Relaxed surfaces of YRuSi (P4/nmm)

Miller indices refer to the conventional cell with roughly a = 4.2 Å, c = 6.5 Å. A slab's termination, or an adsorbate's site, needn't be the most stable one. Unless it was free, the lattice is the bulk crystal's, which may come from another functional.

A (001) slab (4 Ru, 4 Si and 4 Y atoms), relaxed in r2SCAN:
12
Lattice="4.2066 0 0 0 4.2066 0 0 0 25.9492" pbc="T T F"
Y 3.155 3.155 7.721
Si 1.052 1.052 8.514
Ru 3.155 1.052 9.721
Ru 1.052 3.155 9.721
Si 3.155 3.155 10.947
Y 1.052 1.052 11.83
Y 3.155 3.155 14.12
Si 1.052 1.052 15.002
Ru 3.155 1.052 16.228
Ru 1.052 3.155 16.228
Si 3.155 3.155 17.435
Y 1.052 1.052 18.228
